Relaxed structures: Re3Zr on amorphous Al2O3

The learned potential PET-MAD made the oxide and the electrode by melting and quenching. DFT then relaxed the atoms toward forces of 0.1 eV/Å.

A periodic stack of oxide and electrode (Al58O87Re54Zr18), relaxed in r2SCAN:
217
Lattice="10.5 0 0 0 10.5 0 0 0 27.3176" pbc="T T T"
O 4.377 0.081 0.02
O 10.104 10.09 0.031
Al 2.325 2.294 0.339
O 7.592 8.246 0.257
Al 9.911 3.218 0.401
O 1.956 5.823 0.655
O 6.945 5.452 0.805
Al 0.313 6.267 0.773
O 1.053 3.119 1.209
O 9.031 1.807 1.321
O 4.186 4.621 1.321
O 6.249 2.858 1.402
O 9.837 4.866 1.354
O 6.623 0.028 1.61
O 2.793 9.455 1.562
Al 9.977 0.294 1.664
Al 4.875 10.038 1.698
Al 7.357 1.578 1.89
O 3.247 2.083 1.943
Al 7.313 8.86 1.911
O 0.408 7.677 1.967
Al 2.825 5.45 2.083
Al 4.688 3.149 2.224
O 5.522 8.424 2.16
O 0.946 0.864 2.366
Al 7.115 5.757 2.52
O 8.988 9.517 2.474
Al 1.937 8.295 2.592
O 7.902 7.321 2.749
Al 1.48 2.694 2.944
O 3.121 7.032 2.871
Al 2.521 0.373 3.119
Al 9.656 4.526 3.087
Al 9.544 7.819 3.172
O 4.313 0.079 3.338
O 7.925 4.383 3.308
O 2.277 4.407 3.446
Al 4.754 7.491 3.437
O 5.671 6.002 3.501
O 7.464 1.711 3.608
O 10.039 6.064 3.737
O 10.423 3.152 3.883
O 5.302 3.388 3.871
O 1.72 9.412 3.964
O 2.216 1.716 4.277
Al 7.182 3.243 4.513
Al 5.201 4.88 4.837
O 10.031 8.202 4.87
O 4.702 8.377 4.946
O 9.731 0.467 4.96
Al 7.947 0.747 5.019
Al 4.865 10.157 5.028
Al 2.402 4.843 5.237
Al 0.423 9.662 5.232
O 3.841 5.891 5.324
Al 10.102 2.201 5.404
Al 10.227 6.503 5.408
O 6.51 10.461 5.429
O 6.643 4.45 5.716
O 8.337 2.396 5.781
Al 2.629 1.892 5.978
O 1.08 5.619 6.042
O 3.551 0.319 6.09
O 3.303 3.539 6.088
Al 4.39 7.28 6.378
O 0.94 2.27 6.511
O 8.987 6.018 6.464
O 5.993 6.719 6.805
O 0.911 9.859 6.885
Al 7.379 5.541 6.986
O 3.056 8.106 7.119
Al 2.64 9.826 7.413
Zr 3.56 4.163 8.246
Zr 10.268 5.478 8.256
Re 1.349 2.577 8.628
Zr 7.65 1.981 8.772
Re 5.537 6.096 8.794
Zr 10.445 10.323 8.95
Zr 2.817 7.266 9.171
Re 7.796 4.966 9.498
Re 9.837 3.022 9.882
Zr 4.112 10.343 9.896
Re 5.699 3.694 9.962
Re 8.322 7.521 10.133
Re 7.383 10.005 10.144
Re 0.279 7.319 10.192
Re 5.67 8.024 10.209
Re 1.507 4.543 10.478
Re 3.476 2.556 10.55
Re 1.287 1.348 10.893
Re 3.854 5.389 10.984
Re 6.037 1.357 11.147
Re 1.697 9.318 11.187
Re 9.597 5.368 11.342
Re 7.724 3.326 11.642
Re 9.655 9.31 11.639
Re 8.786 1.106 11.944
Zr 6.557 6.067 11.979
Re 3.84 8.123 11.96
Re 10.431 3.241 12.497
Re 5.098 3.538 12.578
Zr 6.738 9.227 12.629
Zr 3.631 0.709 12.83
Re 2.518 3.554 12.828
Re 9.193 7.292 13.009
Zr 1.23 6.064 13.106
Re 0.584 0.642 13.25
Zr 4.047 6.081 13.726
Re 1.448 8.832 13.736
Re 8.023 4.422 13.838
Zr 6.662 1.572 14.093
Re 4.46 8.93 14.308
Re 9.004 9.776 14.365
Re 9.287 2.173 14.643
Re 1.356 2.448 14.858
Re 4.002 2.632 14.96
Re 5.776 4.555 15.206
Zr 7.681 6.977 15.205
Re 10.059 4.951 15.301
Re 2.848 0.142 15.458
Re 10.487 7.465 15.537
Re 2.567 7.787 15.811
Re 6.585 9.701 15.754
Re 0.297 0.154 15.997
Zr 2.506 4.846 15.953
Re 5.1 7.115 16.049
Re 7.767 3.645 16.411
Re 8.152 1.081 16.65
Re 5.38 1.461 16.749
Re 8.897 8.884 17.12
Re 4.31 9.627 17.202
Zr 10.345 3.082 17.418
Re 4.712 3.842 17.541
Re 6.379 5.7 17.716
Re 1.397 8.934 17.717
Re 0.948 6.127 17.753
Re 6.501 8.239 17.846
Zr 2.598 1.539 17.925
Re 8.884 5.665 17.875
Re 10.137 0.287 18.296
Zr 3.612 6.953 18.516
Re 2.45 4.365 18.757
Re 10.009 7.859 18.975
Zr 7.13 3.417 19.317
O 2.542 2.348 19.784
Al 10.102 4.901 20.032
O 3.849 7.783 20.379
Al 5.397 8.66 20.486
O 8.013 2.023 20.763
O 6.9 9.71 20.79
O 6.42 4.251 20.941
O 0.001 3.356 21.047
O 9.546 8.214 21.002
Al 1.508 2.362 21.125
Al 2.459 5.476 21.055
O 6.46 7.223 21.117
Al 7.835 8.315 21.366
O 1.744 7.059 21.467
Al 7.074 0.769 21.574
O 0.435 0.971 21.586
Al 5.772 5.675 21.609
O 9.912 5.655 21.755
Al 9.439 1.917 21.897
O 4.025 5.656 21.999
Al 0.125 7.249 22.021
Al 3.175 8.078 22.036
O 4.699 9.106 22.223
O 5.574 1.116 22.428
O 8.517 0.469 22.63
O 2.562 1.798 22.56
O 2.062 9.353 22.651
O 1.82 4.626 22.756
Al 1.445 0.429 22.912
Al 0.043 4.458 22.911
Al 4.214 1.951 23.148
O 7.786 8.332 23.137
O 9.914 2.858 23.396
O 6.25 5.714 23.385
Al 3.308 5.128 23.588
O 4.521 3.604 23.694
Al 5.243 9.943 23.698
O 2.997 7.347 23.754
O 0.238 7.505 23.794
Al 6.687 7.3 24.061
Al 8.42 9.887 24.065
O 7.477 3.081 24.313
Al 6.109 4.197 24.296
Al 1.638 8.587 24.252
O 9.807 5.093 24.52
O 0.869 10.394 24.515
O 6.753 10.427 24.498
O 4.233 0.788 24.58
O 5.316 8.263 24.644
Al 9.265 3.403 25.013
Al 9.493 6.831 25.005
Al 7.32 1.478 25.098
O 8.943 0.863 25.244
O 9.108 8.727 25.186
O 3.381 5.524 25.31
O 7.62 6.635 25.423
Al 3.89 7.354 25.366
Al 0.141 0.778 25.921
O 2.584 8.594 25.897
O 5.777 4.492 26.027
O 0.1 2.605 26.135
Al 4.614 1.466 26.203
O 6.278 1.959 26.391
O 3.634 2.921 26.655
O 8.478 3.64 26.691
O 10.049 7.064 26.748
Al 4.175 4.917 26.773
O 4.876 6.788 26.826
O 1.827 0.799 26.851
Al 6.668 6.775 26.944
Al 9.185 8.655 26.885
Al 2.751 9.843 27.124
Al 6.817 3.726 27.223

A periodic stack of oxide and electrode (Al58O87Re54Zr18), relaxed in r2SCAN:
217
Lattice="10.5 0 0 0 10.5 0 0 0 27.6975" pbc="T T T"
O 1.242 2.32 0.007
O 6.57 8.839 0.003
Al 2.599 6.179 0.351
O 5.984 3.708 0.515
O 6.034 6.19 0.522
Al 0.199 0.871 0.64
O 8.778 5.044 0.603
O 3.295 4.451 0.673
O 3.815 1.646 0.824
Al 5.573 2.032 0.795
O 1.544 10.18 0.999
Al 3.352 10.41 0.998
Al 2.607 2.92 1.126
O 0.875 6.135 1.073
Al 7.081 4.96 1.225
Al 0.833 8.114 1.162
O 9.545 8.385 1.205
Al 5.5 7.785 1.27
O 3.834 6.974 1.613
O 4.754 9.673 1.827
Al 9.941 5.547 1.883
O 10.022 1.587 2.071
O 6.012 1.671 2.445
O 7.801 10.101 2.568
O 6.514 7.743 2.704
O 1.682 7.933 2.739
O 2.124 2.782 2.817
O 7.245 4.661 2.941
Al 6.076 10.411 2.858
O 9.042 6.634 2.977
Al 8.47 8.419 2.974
O 10.404 4.374 3.111
Al 0.39 2.647 3.28
Al 3.098 6.88 3.25
Al 9.074 0.661 3.459
Al 6.56 3.125 3.614
O 9.903 9.415 3.64
O 8.024 2.08 3.943
O 2.458 5.371 3.889
O 4.797 3.513 4.008
Al 0.752 8.46 4.082
Al 2.954 3.621 4.269
Al 7.952 5.856 4.251
O 0.061 1.372 4.418
Al 6.014 7.869 4.443
O 4.01 7.774 4.549
O 5.789 9.713 4.469
Al 0.513 5.286 4.661
O 7.889 8.14 4.701
O 1.663 9.611 5.002
O 6.398 6.23 5.192
O 0.701 7.068 5.164
O 1.208 3.748 5.274
O 9.238 5.333 5.382
O 6.871 3.666 5.481
O 8.69 0.227 5.622
O 3.387 2.33 5.577
Al 0.173 0.111 5.665
Al 7.937 2.016 5.735
Al 3.082 8.816 5.719
Al 5.07 2.955 5.754
O 6.149 1.497 5.976
Al 5.699 10.347 6.128
Al 8.363 8.987 6.227
O 3.966 10.188 6.355
O 9.36 2.655 6.648
Al 6.338 5.037 6.616
O 1.225 1.093 6.741
Al 0.662 2.824 6.683
Al 3.026 1.177 6.848
O 4.69 4.355 6.813
O 10.213 9.217 6.839
Al 0.644 7.633 6.938
O 6.738 9.291 7.059
Al 8.98 5.704 7.16
O 8.516 7.433 7.151
O 2.327 8.146 7.163
O 0.198 6.076 7.599
Zr 9.21 2.858 8.752
Zr 7.262 7.613 8.816
Zr 4.242 4.253 8.923
Re 1.639 1.895 9.037
Re 4.142 0.591 9.088
Re 7.278 4.801 9.127
Zr 9.922 10.068 9.14
Re 2.609 8.665 9.176
Re 6.803 10.167 9.191
Re 6.266 2.37 9.428
Re 10.358 5.959 9.656
Re 2.79 6.491 10.279
Re 1.51 4.148 10.358
Re 4.744 8.622 10.404
Re 5.505 6.126 10.559
Re 0.625 8.307 10.672
Re 8.128 1.278 10.778
Re 3.548 2.322 10.816
Re 0.288 1.812 11.067
Re 9.319 4.048 11.197
Re 5.509 0.577 11.29
Re 8.344 6.496 11.267
Re 7.601 8.991 11.465
Zr 2.518 10.325 11.581
Zr 6.455 3.729 11.836
Re 0.709 6.103 12.132
Re 9.908 10.104 12.151
Re 3.448 4.568 12.267
Re 3.513 7.138 12.653
Re 6.13 6.913 12.825
Re 0.948 3.681 12.905
Re 9.028 2.297 13.084
Re 4.892 9.348 13.112
Re 7.193 0.427 13.183
Re 9.61 7.793 13.238
Re 4.886 2.087 13.386
Re 1.016 1.179 13.685
Zr 8.616 5.276 13.961
Zr 1.589 8.819 14.222
Re 7.378 8.518 14.354
Re 3.385 0.513 14.522
Re 2.704 3.106 14.632
Zr 5.174 4.95 14.562
Re 7.176 2.55 14.728
Zr 1.633 5.806 14.797
Zr 9.276 0.019 15.076
Re 4.449 7.826 15.189
Re 6.002 0.009 15.48
Zr 10.215 3.02 15.469
Re 9.552 7.564 15.961
Re 6.564 6.824 16.193
Re 1.45 1.058 16.525
Zr 4.809 2.516 16.462
Re 7.647 3.981 16.798
Re 3.552 5.549 16.774
Re 3.499 9.919 16.751
Re 2.146 7.75 16.871
Re 9.835 5.302 17.015
Re 2.045 3.525 17.071
Re 7.689 9.027 17.207
Re 7.801 1.509 17.277
Re 9.885 0.081 17.815
Re 5.736 5.135 17.945
Re 5.718 0.091 17.952
Re 0.029 8.048 18.241
Re 3.426 1.65 18.387
Zr 4.779 7.984 18.35
Zr 10.08 2.889 18.539
Re 1.69 9.93 18.55
Zr 8.088 6.58 18.677
Zr 1.537 5.753 18.87
Zr 6.11 2.614 19.29
O 3.677 8.21 20.179
Al 0.129 0.748 20.329
O 1.771 10.389 20.516
O 0.068 2.582 20.602
Al 5.679 5.157 20.554
O 1.69 5.432 20.967
O 6.441 7.081 20.987
O 5.857 3.446 21.252
O 9.515 0.084 21.406
Al 4.742 7.528 21.411
O 4.31 5.806 21.515
Al 0.322 6.582 21.497
Al 2.601 9.175 21.52
O 9.26 7.48 21.999
Al 0.256 3.415 22.186
Al 2.966 4.863 22.242
O 1.561 7.811 22.223
Al 9.24 9.247 22.344
Al 7.497 7.313 22.404
O 4.29 8.887 22.439
O 1.986 3.339 22.606
O 6.793 1.238 22.734
O 10.39 5.166 22.768
Al 5.583 2.662 22.889
O 7.545 9.027 22.933
O 2.274 10.246 23.089
O 9.719 2.566 23.288
O 4.261 3.872 23.39
O 6.785 6.261 23.503
O 4.263 1.347 23.584
Al 8.127 2.116 23.623
O 2.811 5.834 23.797
O 10.102 9.62 23.826
Al 3.958 9.986 23.797
Al 6.867 10.352 23.83
Al 2.977 2.553 23.893
O 6.957 3.398 23.902
Al 2.071 7.393 23.875
Al 0.992 0.156 24.197
Al 10.207 5.463 24.505
Al 6.941 5 24.62
O 0.491 7.079 24.73
O 1.485 1.72 24.775
O 3.118 8.511 24.778
O 7.972 0.793 24.907
O 5.518 9.877 24.878
Al 3.862 4.971 24.992
O 8.59 5.269 25.3
Al 10.192 8.593 25.264
O 2.978 3.493 25.505
O 5.545 4.841 25.696
O 1.011 9.73 25.798
O 0.327 4.385 25.873
Al 1.394 2.971 26.033
O 8.806 8.305 26.15
Al 2.502 8.955 26.34
O 3.579 5.999 26.539
Al 8.047 1.25 26.609
Al 9.205 4.369 26.701
Al 5.593 9.931 26.661
O 8.682 2.783 26.756
O 3.851 9.846 27.054
O 6.332 0.999 27.213
Al 4.905 5.024 27.396
O 9.175 0.201 27.516
O 1.942 7.833 27.507
Al 8.444 9 27.663

A periodic stack of oxide and electrode (Al58O87Re54Zr18), relaxed in r2SCAN:
217
Lattice="10.5 0 0 0 10.5 0 0 0 27.1729" pbc="T T T"
O 4.21 5.541 0.039
O 4.861 2.595 0.123
O 0.006 7.618 0.129
O 7.032 4.313 0.316
Al 6.08 8.807 0.32
O 6.077 0.032 0.401
Al 5.336 4.283 0.548
O 0.617 1.905 0.627
O 7.786 8.345 0.746
Al 0.871 3.657 0.782
Al 2.682 5.58 0.96
O 4.559 8.32 1.052
Al 5.938 1.511 1.198
O 0.717 9.844 1.182
Al 8.159 3.785 1.497
O 9.914 4.208 1.639
O 2.432 3.934 1.716
O 7.63 2.067 1.801
O 1.969 6.859 1.94
Al 0.59 8.129 1.86
Al 0.981 0.857 2.058
O 5.016 4.35 2.343
O 9.561 7.229 2.474
O 6.33 7.084 2.585
Al 7.937 8.025 2.564
O 4.93 1.738 2.669
Al 4.746 7.925 2.729
O 2.514 1.288 2.756
Al 3.588 3.069 2.795
O 7.942 4.895 2.88
Al 8.395 1.001 3.024
Al 9.676 5.511 3.002
O 7.872 9.811 3.05
Al 6.234 5.396 3.133
O 10.191 1.046 3.231
Al 3.929 0.481 3.429
O 1.214 8.507 3.692
O 4.613 9.403 3.651
Al 2.09 6.825 3.765
O 3.898 6.853 3.849
O 0.68 5.617 3.939
O 3.099 3.334 4.536
O 7.901 7.759 4.475
O 8.25 1.589 4.69
O 6.268 5.361 4.852
Al 7.789 9.479 4.866
Al 10.055 1.161 5.088
O 3.953 0.721 5.175
Al 0.685 9.154 5.28
O 9.453 9.904 5.322
O 9.183 5.456 5.406
O 6.427 10.469 5.409
O 0.117 2.812 5.463
Al 7.65 6.367 5.494
O 2.207 6.537 5.541
Al 4.839 9.612 5.564
Al 0.448 6.219 5.737
Al 4.002 2.312 5.792
Al 1.716 3.567 5.761
Al 3.889 7.04 5.863
O 1.017 0.3 6.048
O 5.553 7.915 5.992
O 5.609 2.924 6.096
Al 7.087 1.601 6.161
O 3.319 8.805 6.247
O 0.066 7.848 6.276
Al 9.501 3.966 6.419
Al 5.74 4.695 6.407
O 8.097 2.993 6.804
O 0.782 4.76 6.753
O 2.795 2.806 6.967
O 4.333 5.601 6.984
O 7.058 5.746 7.087
Zr 9.335 9.209 7.642
Al 1.316 0.366 7.922
Zr 6.587 7.865 7.9
Re 3.369 9.035 8.285
Re 7.024 0.068 8.423
Zr 8.485 2.278 8.816
Re 8.148 5.357 8.79
Zr 0.265 4.651 8.929
Zr 3.415 2.75 9.017
Re 1.119 8.423 9.085
Zr 3.836 6.01 9.243
Re 4.698 0.375 9.286
Re 9.355 7.173 9.635
Re 10.067 0.193 10.03
Re 5.105 8.19 10.058
Re 0.938 2.26 10.225
Re 2.416 0.178 10.48
Re 6.291 1.806 10.69
Re 1.297 6.274 10.714
Re 6.755 6.441 10.721
Zr 7.727 9.364 10.687
Re 7.96 4.123 11.05
Re 2.766 8.235 11.083
Re 5.241 4.243 11.181
Re 2.674 4.206 11.54
Re 0.268 8.702 11.561
Re 3.863 1.856 11.794
Re 8.812 1.87 11.764
Re 0.03 4.221 11.922
Re 4.717 9.869 11.949
Re 9.152 6.505 12.145
Zr 4.396 6.702 12.628
Zr 1.036 1.734 12.862
Re 6.787 0.262 13.003
Re 9.421 10.213 13.07
Re 6.628 2.775 13.186
Re 6.846 5.333 13.208
Re 7.077 8.113 13.183
Re 1.533 6.6 13.279
Zr 2.135 9.604 13.553
Re 9.152 4.218 14.043
Re 1.432 4.225 14.112
Re 10.084 8.058 14.145
Zr 4.218 3.788 14.207
Re 4.215 1.069 14.255
Re 8.76 1.702 14.592
Zr 4.967 9.027 14.946
Re 8.243 6.613 14.986
Re 7.801 9.58 15.333
Re 1.993 1.854 15.384
Re 0.219 0.019 15.548
Re 6.425 1.324 15.544
Re 3.142 6.198 15.482
Re 5.713 6.296 15.453
Re 7.048 3.998 15.676
Re 0.219 5.846 15.758
Re 1.75 8.127 15.874
Re 10.255 3.115 16.128
Re 2.245 4.121 16.741
Re 3.002 10.197 16.706
Re 4.083 2.092 16.911
Re 9.684 8.186 16.854
Re 4.761 4.531 17.049
Re 7.015 7.986 16.98
Zr 8.892 0.481 17.535
Zr 8.5 5.524 17.608
Re 6.556 2.652 17.755
Zr 4.245 7.702 17.799
Zr 5.699 10.393 18.044
Re 1.111 9.207 18.1
Zr 1.418 1.744 18.243
Re 8.976 2.969 18.26
Zr 1.076 6.27 18.273
O 4.115 7.864 20.04
O 1.396 8.02 20.039
Al 7.553 3.958 20.13
O 2.097 5.342 20.238
O 5.608 10.44 20.205
O 9.161 3.208 20.326
Al 2.73 6.927 20.587
O 1.234 2.414 20.677
Al 9.224 6.699 20.761
Al 4.425 9.369 20.947
Al 1.301 9.542 20.931
O 7.746 5.563 20.98
O 2.912 10.365 21.034
O 0.008 0.189 21.13
Al 6.51 1.135 21.159
Al 9.876 1.885 21.194
O 3.55 2.907 21.314
O 6.434 2.99 21.26
Al 2.015 3.955 21.257
O 8.704 8.29 21.272
O 8.197 0.84 21.351
Al 2.514 1.47 21.618
Al 9.043 9.855 21.81
Al 4.966 3.708 21.886
O 5.142 5.45 21.995
O 10.166 6.34 22.403
O 2.756 6.917 22.356
Al 6.907 5.678 22.506
O 4.725 8.787 22.591
O 5.71 0.815 22.74
O 1.102 9 22.677
O 9.994 2.556 22.843
Al 4.488 6.957 23.02
Al 1.106 7.269 23
O 2.028 4.061 23.085
O 1.833 1.236 23.208
O 6.33 7.01 23.458
O 9.406 10.18 23.533
O 8.037 4.828 23.603
O 4.961 3.441 23.68
Al 0.697 10.422 23.867
Al 8.834 3.244 23.969
Al 5.156 9.918 23.999
Al 5.887 1.974 24.068
Al 0.981 2.753 24.11
Al 9.638 5.798 24.123
Al 3.404 4.271 24.275
O 7.655 1.942 24.514
O 3.981 5.978 24.538
O 0.721 6.631 24.598
O 6.909 9.58 24.589
Al 8.347 0.198 24.831
O 10.152 4.131 24.779
Al 7.052 7.791 24.807
O 4.818 0.98 25.019
O 0.252 1.403 25.11
O 4.135 8.856 25.08
O 8.688 7.289 25.202
O 2.721 3.047 25.36
O 1.16 9.543 25.365
Al 4.286 7.009 26.047
Al 2.753 9.293 26.069
Al 3.688 1.746 26.156
O 5.998 7.521 26.18
Al 1.076 6.726 26.275
O 9.21 10.118 26.289
O 2.618 7.526 26.533
Al 0.545 0.386 26.583
O 2.692 0.437 26.747
Al 9.066 8.365 26.688
O 1.346 5.135 27.012

A periodic stack of oxide and electrode (Al58O87Re54Zr18), relaxed in r2SCAN:
217
Lattice="10.5 0 0 0 10.5 0 0 0 27.8533" pbc="T T T"
Al 3.775 1.265 0.085
O 8.005 9.674 0.203
Al 9.316 5.244 0.434
O 5.679 7.492 0.358
Al 2.069 5.541 0.469
O 5.093 10.439 0.518
Al 6.238 3.247 0.653
O 8.652 3.578 0.688
Al 4.449 8.799 0.676
O 1.208 9.654 0.804
Al 9.857 9.698 0.827
O 7.11 1.767 1.023
O 8.229 6.418 0.964
Al 6.761 0.071 1.074
O 9.937 0.97 1.12
O 0.407 5.066 1.099
Al 1.367 0.822 1.371
O 2.159 7.141 1.41
Al 6.631 6.438 1.516
O 5.775 4.807 1.584
O 3.124 1.408 1.866
Al 8.874 2.193 1.943
O 2.637 4.459 1.91
O 3.962 8.929 2.385
O 9.536 8.997 2.405
Al 4.226 4.786 2.541
Al 0.99 4.271 2.6
O 6.742 9.737 2.688
O 0.028 2.802 2.831
Al 2.788 7.685 2.961
O 1.175 0.259 3.093
O 6.813 7.172 3.15
O 4.05 6.381 3.311
Al 8.026 8.567 3.268
O 7.961 1.957 3.422
Al 3.63 1.945 3.463
Al 5.13 9.687 3.569
O 4.508 3.514 3.723
Al 0.124 9.452 3.85
O 5.02 0.916 3.954
Al 0.682 1.646 4.064
O 1.09 5.013 4.19
O 1.572 8.175 4.233
Al 5.432 6.97 4.341
O 2.207 2.49 4.456
Al 6.754 1.473 4.564
O 9.119 8.641 4.674
O 4.977 8.531 4.816
O 8.67 5.017 4.896
O 10.275 0.464 5
O 5.792 5.485 5.197
Al 5.077 3.879 5.417
Al 10.26 5.178 5.423
Al 2.138 4.149 5.532
O 7.317 0.192 5.594
O 6.329 2.728 5.789
Al 7.435 5.609 5.915
Al 1.575 7.428 5.943
Al 8.922 0.469 6.127
O 10.405 6.818 6.166
O 0.548 3.824 6.344
O 2.42 5.935 6.278
Al 9.055 7.99 6.314
O 3.66 3.819 6.414
O 7.536 7.237 6.453
O 8.895 2.106 6.831
O 1.712 8.713 7.148
O 9.537 9.561 7.169
Al 7.308 2.835 7.389
O 7.267 4.646 7.358
O 0.978 1.24 7.591
Al 10.397 2.729 7.655
Al 0.693 9.997 7.978
Zr 3.232 5.144 8.234
Zr 6.287 0.028 9.008
Re 6.692 5.662 9.034
Re 2.38 8.262 9.073
Re 8.863 9.149 9.354
Re 1.776 1.596 9.5
Re 4.546 7.312 9.836
Re 6.853 2.616 9.935
Re 3.588 10.188 9.873
Re 4.303 2.244 10.013
Re 9.991 3.604 10.051
Zr 10.369 6.775 10.177
Re 9.445 0.981 10.298
Re 4.92 4.642 10.301
Re 1.977 3.953 10.421
Re 7.263 7.78 10.545
Re 1.062 9.966 10.724
Re 7.949 4.992 10.99
Re 2.726 6.348 11.218
Re 7.2 0.396 11.447
Re 5.191 9.226 11.503
Re 9.324 9.136 11.848
Re 0.67 1.982 12.125
Re 8.669 2.724 12.09
Zr 3.36 1.058 12.35
Zr 5.535 6.313 12.506
Zr 5.866 2.862 12.613
Zr 0.458 4.784 12.702
Re 8.73 6.773 12.72
Re 0.775 7.702 12.786
Re 3.232 3.972 12.904
Re 3.215 8.772 13.07
Re 7.062 8.757 13.283
Re 0.92 10.26 13.474
Re 7.945 4.547 13.733
Zr 8.566 0.61 13.81
Re 2.927 6.327 13.768
Re 5.55 0.152 14.122
Re 1.732 2.329 14.629
Re 9.633 2.892 14.748
Re 9.553 8.659 14.745
Re 5.488 4.8 14.81
Re 4.341 2.364 15.001
Re 7.306 6.859 14.975
Re 2.984 0.004 15.164
Zr 10.228 6.07 15.379
Re 1.66 8.227 15.367
Zr 4.771 7.906 15.488
Re 7.255 1.858 16.038
Re 7.291 9.584 15.995
Zr 2.98 4.848 16.052
Zr 10.475 0.538 16.418
Re 7.702 4.742 16.395
Re 5.166 0.475 16.823
Re 0.417 3.512 16.775
Re 5.498 3.515 17.075
Re 9.754 8.37 17.372
Re 7.491 7.441 17.453
Re 3.117 9.402 17.498
Zr 2.841 2.012 17.662
Re 1.559 7.355 17.712
Re 8.372 2.832 18.028
Re 9.693 5.454 17.997
Re 4.099 6.615 17.989
Re 1.617 5.02 18.633
Zr 8.258 0.09 18.706
Re 0.093 2.163 18.773
Zr 5.495 8.802 18.763
Re 4.085 4.482 19.143
Zr 6.852 5.258 19.127
Zr 5.599 1.885 19.192
Zr 1.115 9.942 19.353
O 3.408 2.299 19.744
Al 9.224 7.561 19.873
O 8.906 5.791 20.112
Al 9.836 4.244 20.345
O 0.941 4.945 20.602
O 0.246 8.332 20.609
O 0.537 2.334 20.912
O 8.963 0.19 20.974
O 2.086 0.318 21.241
Al 2.403 2.118 21.248
Al 9.45 1.802 21.517
Al 5.015 4.744 21.513
O 6.628 5.623 21.458
O 8.287 7.938 21.497
Al 2.386 5.203 21.574
O 8.786 3.522 21.7
Al 1.154 8.11 22.067
O 2.889 8.533 22.13
Al 8.953 9.416 22.184
Al 3.383 10.297 22.313
O 3.934 5.864 22.435
Al 7.114 7.041 22.434
O 3.974 1.512 22.496
O 2.382 3.559 22.456
Al 7.52 4.412 22.514
O 1.324 6.436 22.592
O 5.986 3.537 22.743
O 5.743 7.933 23.059
O 0.007 9.079 23.085
Al 3.973 7.503 23.153
O 9.435 1.506 23.322
O 7.7 9.743 23.402
O 7.828 5.822 23.635
Al 5.196 2.184 23.655
O 4.208 9.834 23.82
Al 5.989 9.585 24.024
O 10.119 4.435 24.134
Al 0.746 5.779 24.105
Al 2.607 3.451 24.215
O 6.394 1.036 24.343
Al 10.159 2.72 24.445
Al 8.214 0.715 24.473
O 2.215 5.069 24.756
O 10.226 7.099 24.809
O 3.265 7.609 24.785
O 1.373 2.249 24.852
O 4.242 3.165 24.888
Al 0.058 8.947 24.868
Al 8.769 6.098 25.154
O 1.511 9.786 25.414
O 9.102 9.878 25.448
O 8.837 2.231 25.595
Al 3.656 9.303 25.565
O 5.571 8.882 25.677
O 5.01 5.888 25.854
Al 3.098 6.177 25.895
Al 1.919 0.923 25.994
O 7.7 7.309 26.014
O 3.638 0.553 26.185
Al 5.933 7.289 26.369
Al 4.754 4.07 26.461
O 9.091 4.988 26.505
Al 8.537 8.721 26.7
Al 8.282 3.415 26.755
O 6.587 3.829 26.816
O 1.63 6.622 26.884
O 3.299 4.872 27.198
O 3.288 8.599 27.248
O 10.142 8.4 27.345
O 1.884 1.538 27.632
O 4.676 2.768 27.835
Al 1.544 8.164 27.787
